Relaxed structures from a DFT study of one Ti atom on free-standing monolayer 1H-WSe2 with two neighbouring Se vacancies in the upper face

They can include metastable forms and reference structures, such as a clean host or a free molecule. Learned potentials proposed many of the starting structures, and made any amorphous part.

A slab (Se52TiW27, net moment 2 μB), relaxed in r2SCAN+rVV10:
80
Lattice="14.8463 8.5715 0 -14.8463 8.5715 0 0 0 17" pbc="T T F"
Se 0.88 15.667 6.614
Se -0.84 1.427 6.683
Se 12.341 7.139 6.835
Se -2.481 4.347 6.885
Se 0.823 4.322 6.896
Se -10.705 7.152 6.921
Se -12.344 9.946 6.877
Se 10.703 9.977 6.929
Se 2.474 12.832 6.911
Se -0.807 12.854 6.919
Se 4.123 4.246 7.043
Se -5.776 4.279 6.99
Se 2.488 7.129 7.016
Se 9.073 7.134 7.029
Se -7.424 7.156 7.013
Se -4.138 7.172 7.006
Se -0.827 7.188 6.971
Se -9.094 10.017 7.046
Se -2.484 10.027 7.009
Se 0.829 10 6.987
Se 4.139 9.976 7.013
Se 7.436 9.98 7.024
Se 5.797 12.834 6.979
Se -4.116 12.873 7.025
Se 7.418 4.282 7.064
Se 5.779 7.117 7.058
Se -5.788 10.022 7.052
W -0.698 16.648 8.301
W 0.744 2.286 8.435
W -2.393 2.367 8.477
W -12.528 7.998 8.455
W 0.839 13.947 8.472
W -4.112 5.23 8.628
W -0.838 5.237 8.574
W 10.806 8.099 8.612
W -0.804 10.985 8.645
W 2.47 10.966 8.64
W 4.103 13.816 8.584
W -2.389 13.89 8.597
W -7.426 5.236 8.66
W 2.444 5.196 8.655
W 5.759 5.213 8.726
W 9.093 5.249 8.706
W -9.106 8.092 8.662
W -5.782 8.1 8.693
W -2.47 8.114 8.663
W 0.826 8.098 8.658
W 4.12 8.086 8.699
W 7.444 8.091 8.706
W -10.817 10.89 8.679
W 9.115 10.946 8.653
W -7.443 10.952 8.726
W -4.109 10.976 8.698
W 5.782 10.95 8.674
Ti -0.808 1.2 10.249
Se 0.731 4.133 10.216
Se -2.42 4.212 10.233
Se -10.885 7.144 10.219
Se -0.721 12.996 10.235
Se 2.411 12.967 10.223
Se -2.183 15.881 10.229
Se -5.75 4.284 10.311
Se -7.458 7.134 10.338
Se -4.107 7.123 10.324
Se -0.823 7.112 10.295
Se 2.445 7.105 10.334
Se 9.164 7.175 10.335
Se -12.708 9.771 10.253
Se -2.439 10.029 10.336
Se 0.831 10.021 10.316
Se 4.109 10.025 10.336
Se 7.461 10.017 10.342
Se 10.888 10 10.268
Se -4.024 12.928 10.321
Se 5.735 12.882 10.302
Se 4.052 4.226 10.35
Se 5.774 7.14 10.373
Se -9.149 9.971 10.354
Se -5.764 10.006 10.368
Se -7.413 12.861 10.386

A slab (Se52TiW27, net moment 2 μB), relaxed in r2SCAN+rVV10:
80
Lattice="14.8463 8.5715 0 -14.8463 8.5715 0 0 0 17" pbc="T T F"
Se -0.838 1.52 6.614
Se 0.816 15.723 6.682
Se 12.353 7.139 6.835
Se 2.442 1.5 6.876
Se -2.497 4.319 6.91
Se 0.84 4.317 6.921
Se -10.692 7.144 6.896
Se 10.728 10.038 6.919
Se 2.524 12.841 6.884
Se -0.855 12.873 6.928
Se -5.772 4.31 6.987
Se 4.128 4.279 7.046
Se -7.429 7.182 7.016
Se -4.138 7.188 7.013
Se -0.833 7.195 6.978
Se 2.485 7.156 7.013
Se 9.089 7.162 7.025
Se -9.108 10.039 7.043
Se -2.486 10.042 7.023
Se 0.818 10.022 6.989
Se 4.142 9.994 7.006
Se 7.441 9.998 7.009
Se -4.133 12.883 7.029
Se 5.812 12.854 6.971
Se 7.416 4.303 7.064
Se 5.785 7.14 7.051
Se -5.794 10.038 7.058
W 14.069 8.235 8.301
W -12.496 8.094 8.435
W -2.349 2.345 8.471
W 0.662 2.315 8.455
W 0.852 13.908 8.476
W -4.115 5.248 8.64
W -0.83 5.237 8.583
W 10.834 8.15 8.597
W 2.473 10.987 8.628
W 9.111 10.974 8.645
W 4.116 13.819 8.574
W -2.429 13.901 8.611
W 4.023 2.351 8.679
W 2.454 5.232 8.662
W 5.763 5.241 8.725
W -7.421 5.258 8.657
W 9.092 5.27 8.706
W -9.125 8.11 8.654
W -5.784 8.117 8.699
W -2.473 8.124 8.673
W 0.821 8.115 8.66
W 4.124 8.106 8.693
W 7.451 8.116 8.697
W -7.453 10.972 8.726
W -4.117 10.993 8.705
W -0.81 11.012 8.652
W 5.792 10.968 8.662
Se -2.412 4.196 10.223
Se 0.744 4.165 10.218
Se -10.902 7.158 10.216
Se 12.661 7.333 10.229
Se 10.894 10.041 10.235
Se 2.437 12.962 10.233
Ti 0.636 15.861 10.249
Se 2.109 1.273 10.252
Se -5.753 4.301 10.316
Se -4.11 7.139 10.335
Se -0.823 7.117 10.302
Se 2.449 7.138 10.338
Se -7.471 7.157 10.333
Se 9.183 7.214 10.32
Se -9.161 9.988 10.35
Se -2.441 10.045 10.341
Se 0.834 10.042 10.311
Se 4.115 10.045 10.324
Se 7.466 10.037 10.335
Se -4.051 12.94 10.335
Se 5.747 12.895 10.294
Se -0.742 13.022 10.267
Se 4.06 4.255 10.354
Se 7.432 4.313 10.386
Se 5.783 7.169 10.367
Se -5.776 10.022 10.373

A slab (Se52TiW27), relaxed in r2SCAN+rVV10:
80
Lattice="14.8463 8.5715 0 -14.8463 8.5715 0 0 0 17" pbc="T T F"
Ti -13.959 9.079 5.947
Se -0.985 1.506 7.254
Se 0.811 15.533 7.255
Se 0.822 4.332 7.544
Se -10.686 7.119 7.542
Se 2.448 1.418 7.614
Se -2.546 4.37 7.565
Se -0.844 7.195 7.645
Se 12.456 7.191 7.573
Se 10.675 10.039 7.604
Se -0.816 12.796 7.605
Se 2.51 12.753 7.565
Se 5.808 12.815 7.644
Se -5.799 4.3 7.666
Se 4.131 4.266 7.71
Se 7.432 4.292 7.748
Se 2.489 7.126 7.695
Se 5.794 7.115 7.734
Se 9.108 7.149 7.695
Se -7.432 7.165 7.693
Se -4.158 7.189 7.687
Se 4.146 9.948 7.688
Se -9.087 10.018 7.708
Se -5.788 10.033 7.733
Se -2.498 10.017 7.693
Se 0.824 9.972 7.668
Se 7.426 9.972 7.692
Se -4.102 12.885 7.694
W 14.343 8.281 8.953
W -2.389 2.431 9.13
W 0.507 2.387 9.101
W -12.528 7.822 9.098
W 0.908 13.857 9.13
W -0.845 5.239 9.238
W 4.113 13.793 9.236
W 4.05 2.338 9.332
W -7.44 5.241 9.336
W 2.433 5.186 9.323
W -4.142 5.256 9.316
W -9.139 8.086 9.321
W -2.487 8.111 9.348
W 0.818 8.081 9.338
W 10.828 8.162 9.268
W 2.48 10.929 9.317
W 5.781 10.935 9.348
W -0.808 10.951 9.328
W 9.079 10.968 9.326
W -2.365 13.867 9.269
W 5.758 5.217 9.4
W 9.12 5.266 9.38
W -5.793 8.113 9.376
W 4.13 8.071 9.377
W 7.463 8.089 9.378
W -7.45 10.951 9.399
W -4.11 10.991 9.378
Se 2.013 1.164 10.755
Se 12.796 7.388 10.756
Se 0.705 4.14 10.903
Se -2.431 4.217 10.904
Se -10.91 7.115 10.9
Se 10.889 10.053 10.902
Se 2.437 12.931 10.904
Se -0.697 12.975 10.904
Se 4.041 4.209 11.021
Se -5.775 4.294 10.998
Se -7.487 7.147 11.006
Se -4.126 7.136 11.017
Se -0.836 7.098 10.974
Se 2.446 7.087 11.007
Se 5.792 7.134 11.05
Se 9.211 7.202 11.001
Se -9.181 9.966 11.021
Se -5.773 10.021 11.049
Se -2.452 10.025 11.022
Se 0.831 9.997 11
Se 4.117 10.003 11.017
Se 7.456 10.009 11.022
Se -4.005 12.948 11.001
Se 5.727 12.872 10.972
Se 7.443 4.298 11.053

A slab (Se52TiW27), relaxed in r2SCAN+rVV10:
80
Lattice="14.8463 8.5715 0 -14.8463 8.5715 0 0 0 17" pbc="T T F"
Ti 13.826 7.982 6.309
Se 11.858 6.847 6.714
Se -0.826 1.725 6.822
Se 1.082 15.566 6.822
Se 10.665 10.057 7.13
Se -0.805 12.78 7.13
Se 2.475 1.43 7.22
Se -2.527 4.39 7.178
Se 0.874 4.391 7.187
Se -10.606 7.134 7.188
Se 2.538 12.761 7.178
Se -5.796 4.311 7.283
Se 2.49 7.147 7.341
Se 8.942 7.12 7.26
Se -7.412 7.156 7.341
Se -4.153 7.183 7.322
Se -0.833 7.192 7.283
Se -2.504 9.99 7.3
Se 0.835 9.969 7.283
Se 4.143 9.956 7.322
Se 7.399 9.98 7.301
Se -4.21 12.757 7.26
Se 5.811 12.826 7.284
Se 4.117 4.256 7.365
Se 7.372 4.257 7.362
Se 5.741 7.108 7.367
Se -9.102 10.01 7.365
Se -5.821 9.991 7.367
W 14.616 8.438 8.618
W -2.395 2.395 8.685
W 0.644 2.431 8.739
W -12.419 7.915 8.739
W 10.763 8.129 8.729
W -2.426 13.83 8.729
W 0.876 13.872 8.685
W -4.128 5.243 8.937
W -0.829 5.232 8.874
W 2.476 10.947 8.937
W -0.815 10.97 8.906
W 9.092 10.953 8.906
W 4.116 13.81 8.874
W 4.034 2.33 8.991
W -7.426 5.233 8.977
W 2.448 5.224 8.986
W 5.748 5.215 9.044
W 9.074 5.24 8.952
W -9.098 8.08 8.986
W -5.782 8.093 9.026
W -2.48 8.105 8.977
W 0.818 8.096 8.977
W 4.117 8.09 9.026
W 7.414 8.094 8.989
W -7.457 10.943 9.044
W -4.13 10.946 8.989
W 5.779 10.943 8.978
Se 12.797 7.389 10.097
Se 2.095 1.21 10.448
Se 10.911 9.973 10.428
Se -0.755 13.035 10.428
Se -2.423 4.158 10.493
Se 9.222 7.204 10.538
Se -3.997 12.956 10.538
Se 2.389 12.966 10.494
Se 0.733 4.175 10.559
Se -5.75 4.255 10.611
Se -10.864 7.12 10.56
Se -0.835 7.097 10.608
Se -2.437 10.039 10.629
Se 0.81 10.037 10.611
Se 7.475 10.014 10.629
Se 5.728 12.872 10.608
Se 4.05 4.222 10.678
Se 7.451 4.303 10.682
Se -7.455 7.123 10.668
Se -4.104 7.113 10.653
Se 2.441 7.126 10.668
Se 5.784 7.143 10.692
Se -9.165 9.969 10.678
Se -5.768 10.01 10.692
Se 4.108 10.033 10.653

A slab (Se52TiW27), relaxed in r2SCAN+rVV10:
80
Lattice="14.8463 8.5715 0 -14.8463 8.5715 0 0 0 17" pbc="T T F"
Ti -0.868 14.938 6.378
Se 1.342 15.75 6.431
Se 11.881 7.284 6.761
Se -0.848 1.346 6.918
Se -0.758 12.666 6.966
Se 2.619 12.768 6.999
Se 2.493 1.452 7.133
Se -2.493 4.299 7.142
Se 0.834 4.267 7.15
Se -10.578 7.187 7.135
Se 10.663 10.109 7.143
Se -4.27 12.801 7.072
Se -5.781 4.309 7.243
Se -4.135 7.144 7.241
Se -0.826 7.148 7.205
Se 8.926 7.167 7.21
Se 0.866 9.936 7.17
Se -2.504 9.964 7.176
Se 4.155 9.958 7.243
Se 5.851 12.837 7.198
Se 4.112 4.264 7.277
Se 7.356 4.281 7.267
Se 2.48 7.107 7.255
Se 5.734 7.125 7.293
Se -7.395 7.159 7.257
Se -9.083 10.024 7.266
Se -5.815 9.99 7.261
Se 7.41 10.001 7.259
W -0.652 16.379 8.305
W -2.57 13.895 8.533
W 1.055 14.011 8.453
W -12.461 7.964 8.623
W 0.662 2.285 8.68
W -2.351 2.35 8.694
W -0.829 5.202 8.82
W 10.68 8.182 8.762
W -0.8 10.931 8.78
W -4.113 10.992 8.843
W 2.47 10.985 8.817
W 4.14 13.821 8.76
W -4.104 5.225 8.885
W 2.434 5.187 8.904
W 9.07 5.246 8.852
W -7.417 5.254 8.914
W -9.059 8.116 8.907
W -5.762 8.093 8.931
W -2.473 8.101 8.88
W 0.823 8.087 8.883
W 4.095 8.082 8.942
W 7.386 8.108 8.94
W -10.781 10.914 8.907
W -7.449 10.96 8.94
W 5.774 10.966 8.909
W 9.079 10.979 8.894
W 5.737 5.228 8.961
Se -0.73 13.113 10.131
Se -2.238 15.845 10.156
Se -10.877 7.15 10.425
Se -12.679 9.79 10.384
Se -4.003 12.961 10.427
Se 2.38 13.027 10.37
Se 0.725 4.1 10.466
Se -2.401 4.164 10.474
Se -0.828 7.101 10.523
Se 9.147 7.179 10.516
Se 10.89 10.017 10.452
Se -2.43 10.072 10.502
Se 0.812 10.061 10.5
Se 5.718 12.902 10.533
Se 4.05 4.228 10.598
Se -5.75 4.294 10.573
Se 7.451 4.31 10.585
Se -4.086 7.127 10.57
Se 2.421 7.104 10.58
Se 5.746 7.146 10.622
Se -7.433 7.152 10.595
Se -9.13 9.993 10.599
Se -5.733 10.037 10.563
Se 7.436 10.029 10.589
Se 4.075 10.051 10.552

A slab (Se52TiW27), relaxed in r2SCAN+rVV10:
80
Lattice="14.8463 8.5715 0 -14.8463 8.5715 0 0 0 17" pbc="T T F"
Ti 0.98 0.566 5.967
Se -1.008 1.466 7.188
Se 0.763 15.54 7.188
Se 0.821 4.317 7.511
Se -2.545 4.362 7.532
Se -10.699 7.127 7.511
Se 12.418 7.172 7.528
Se 2.503 12.762 7.532
Se 2.488 1.438 7.619
Se -5.801 4.299 7.634
Se -0.846 7.193 7.61
Se 0.821 9.973 7.635
Se 10.676 10.037 7.579
Se -0.818 12.802 7.579
Se 5.805 12.817 7.61
Se 4.14 4.272 7.685
Se 7.431 4.293 7.728
Se 2.487 7.122 7.665
Se 5.793 7.116 7.709
Se 9.099 7.147 7.67
Se -7.437 7.168 7.665
Se -4.161 7.188 7.656
Se 4.143 9.949 7.656
Se -9.079 10.024 7.685
Se -5.789 10.034 7.709
Se -2.5 10.018 7.664
Se 7.424 9.972 7.664
Se -4.109 12.881 7.67
W 14.286 8.25 8.909
W -2.373 2.423 9.097
W 0.491 2.369 9.06
W -12.55 7.815 9.06
W 0.911 13.88 9.098
W -0.846 5.235 9.201
W 10.822 8.156 9.241
W 4.109 13.796 9.201
W -2.374 13.87 9.241
W 4.074 2.354 9.321
W -7.443 5.241 9.304
W 2.433 5.181 9.293
W -4.143 5.253 9.282
W -9.145 8.091 9.293
W -5.794 8.112 9.348
W -2.487 8.108 9.316
W 0.815 8.08 9.304
W 4.126 8.073 9.348
W 2.476 10.932 9.282
W 5.777 10.938 9.316
W -0.809 10.951 9.297
W 9.077 10.97 9.296
W 5.758 5.221 9.38
W 9.117 5.266 9.359
W 7.459 8.092 9.353
W -7.447 10.951 9.38
W -4.11 10.988 9.353
Se 2.018 1.167 10.719
Se 12.778 7.379 10.739
Se 0.699 4.122 10.863
Se -2.429 4.213 10.867
Se -10.929 7.119 10.863
Se -0.836 7.092 10.94
Se 10.893 10.054 10.868
Se 2.432 12.936 10.868
Se 5.722 12.876 10.94
Se -0.694 12.981 10.868
Se 4.04 4.223 11.006
Se -5.776 4.295 10.966
Se 7.444 4.3 11.033
Se -7.491 7.145 10.975
Se -4.126 7.131 10.985
Se 2.44 7.086 10.975
Se 5.788 7.142 11.026
Se 9.206 7.204 10.978
Se -9.17 9.962 11.006
Se -5.769 10.016 11.026
Se -2.449 10.022 10.993
Se 0.83 9.997 10.967
Se 4.111 10.008 10.985
Se 7.453 10.015 10.993
Se -4.006 12.945 10.978

A slab (Se52TiW27, net moment 2 μB), relaxed in r2SCAN+rVV10:
80
Lattice="14.8463 8.5715 0 -14.8463 8.5715 0 0 0 17" pbc="T T F"
Se -1.087 2.283 6.292
Se 1.027 15.317 6.917
Se 2.303 1.333 7.034
Se 0.856 4.556 7.056
Se -10.61 7.039 7.145
Ti -0.097 0.358 7.172
Se -2.633 4.58 7.167
Se 10.721 10.016 7.204
Se 4.097 4.245 7.308
Se -5.807 4.301 7.316
Se 9.153 7.146 7.348
Se -7.42 7.151 7.339
Se -4.189 7.248 7.335
Se 2.514 7.187 7.332
Se -0.854 7.306 7.262
Se -9.147 9.997 7.319
Se 7.448 9.965 7.345
Se -0.833 12.741 7.285
Se 2.548 12.671 7.255
Se 5.811 12.793 7.326
Se 7.427 4.291 7.37
Se 5.805 7.111 7.371
Se 4.179 9.94 7.363
Se -5.812 10.041 7.375
Se -2.512 10.034 7.36
Se 0.847 9.986 7.351
Se -4.089 12.888 7.359
Se -2.192 15.809 7.391
W 0.467 2.602 8.485
W -2.335 2.567 8.588
W -12.426 7.851 8.657
W -0.849 5.344 8.808
W 3.902 2.283 8.883
W 2.43 5.229 8.922
W -9.142 8.068 8.943
W 10.879 8.146 8.937
W 0.876 13.702 8.854
W 4.106 13.769 8.915
W -7.434 5.236 8.998
W 5.74 5.195 9.011
W -4.185 5.321 8.965
W -5.815 8.132 9.032
W -2.505 8.135 9.005
W 0.825 8.095 8.992
W 4.155 8.064 9.037
W 7.482 8.075 9.019
W -0.815 10.923 9.019
W 2.518 10.883 9.02
W 5.811 10.915 9.024
W -7.495 10.952 9.016
W -4.138 10.987 9.038
W 9.128 10.954 8.953
W -5.729 13.828 9.023
W -2.373 13.827 8.992
W -0.263 16.045 9.138
Se 1.843 1.2 10.241
Se 0.672 4.171 10.459
Se -2.412 4.263 10.455
Se -10.908 7.137 10.526
Se 11.034 10.107 10.454
Se 3.991 4.153 10.589
Se -5.761 4.272 10.647
Se -0.842 7.116 10.615
Se 9.22 7.2 10.641
Se -9.277 9.977 10.591
Se -0.734 12.885 10.637
Se 2.472 12.869 10.618
Se 5.745 12.862 10.643
Se 7.409 4.286 10.674
Se 2.456 7.075 10.652
Se 5.809 7.095 10.686
Se -7.503 7.154 10.657
Se -4.15 7.167 10.684
Se -5.833 10.035 10.695
Se -2.487 10.014 10.696
Se 0.842 9.964 10.688
Se 4.169 9.964 10.707
Se 7.518 9.99 10.666
Se -4.056 12.911 10.679
Se -2.23 15.813 10.691

A slab (Se52TiW27), relaxed in r2SCAN+rVV10:
80
Lattice="14.8463 8.5715 0 -14.8463 8.5715 0 0 0 17" pbc="T T F"
Ti 14.009 8.088 5.932
Se -0.907 1.573 7.327
Se 0.908 15.572 7.328
Se 2.432 1.405 7.588
Se 0.846 4.348 7.57
Se -2.533 4.369 7.585
Se -10.659 7.131 7.57
Se 10.679 10.046 7.608
Se -0.807 12.798 7.607
Se 2.517 12.765 7.585
Se -5.791 4.308 7.684
Se 4.126 4.25 7.733
Se 2.498 7.136 7.711
Se -7.418 7.168 7.711
Se -4.147 7.188 7.707
Se -0.832 7.189 7.669
Se 9.104 7.152 7.711
Se 12.477 7.205 7.663
Se -9.103 10.02 7.733
Se -2.491 10.014 7.708
Se 0.835 9.975 7.684
Se 4.152 9.958 7.707
Se 7.427 9.98 7.708
Se 5.809 12.829 7.669
Se -4.101 12.88 7.711
Se 7.433 4.292 7.764
Se 5.792 7.114 7.751
Se -5.79 10.032 7.75
W 14.425 8.329 9.029
W -2.411 2.418 9.145
W 0.605 2.378 9.123
W -12.486 7.908 9.123
W 0.889 13.846 9.144
W 4.011 2.317 9.349
W -0.835 5.229 9.263
W 2.447 5.205 9.347
W -4.13 5.256 9.336
W -9.116 8.088 9.347
W 10.81 8.185 9.293
W 2.487 10.94 9.335
W -0.801 10.958 9.338
W 9.088 10.971 9.339
W -2.353 13.841 9.293
W 4.11 13.806 9.263
W -7.43 5.248 9.357
W 5.762 5.215 9.417
W 9.126 5.269 9.396
W -5.782 8.113 9.396
W -2.477 8.111 9.366
W 0.83 8.086 9.357
W 4.134 8.08 9.396
W 7.463 8.092 9.392
W 5.785 10.943 9.366
W -7.449 10.955 9.417
W -4.108 10.989 9.392
Se 2.04 1.179 10.835
Se 12.795 7.388 10.774
Se -2.422 4.212 10.925
Se 0.732 4.154 10.923
Se -10.883 7.129 10.923
Se 10.884 10.059 10.933
Se 2.437 12.94 10.925
Se -0.693 12.97 10.932
Se 4.046 4.209 11.036
Se -5.766 4.295 11.015
Se -7.468 7.149 11.032
Se -4.114 7.136 11.036
Se -0.825 7.097 10.991
Se 2.456 7.102 11.033
Se 9.207 7.205 11.021
Se -9.179 9.972 11.036
Se -2.444 10.028 11.035
Se 0.836 10.004 11.015
Se 4.123 10.013 11.036
Se 7.462 10.014 11.035
Se -4.003 12.942 11.02
Se 5.733 12.88 10.991
Se 7.449 4.301 11.068
Se 5.795 7.137 11.065
Se -5.769 10.023 11.065
